Relaxed surfaces of CTi2Te2 (R-3m)

Miller indices refer to the conventional cell with roughly a = 3.4 Å, c = 27.6 Å. A slab's termination, or an adsorbate's site, needn't be the most stable one. Unless it was free, the lattice is the bulk crystal's, which may come from another functional.

A (0001) slab (2 C, 4 Te and 4 Ti atoms), relaxed in r2SCAN+rVV10:
10
Lattice="3.3118 0 0 -1.6559 2.8681 0 0 0 31.0784" pbc="T T F"
Te 0 0 7.351
Ti 1.656 0.956 9.408
C 0 1.912 10.5
Ti 0 0 11.595
Te 1.656 0.956 13.653
Te 0 1.912 17.425
Ti 0 0 19.483
C 1.656 0.956 20.578
Ti 0 1.912 21.67
Te 0 0 23.728
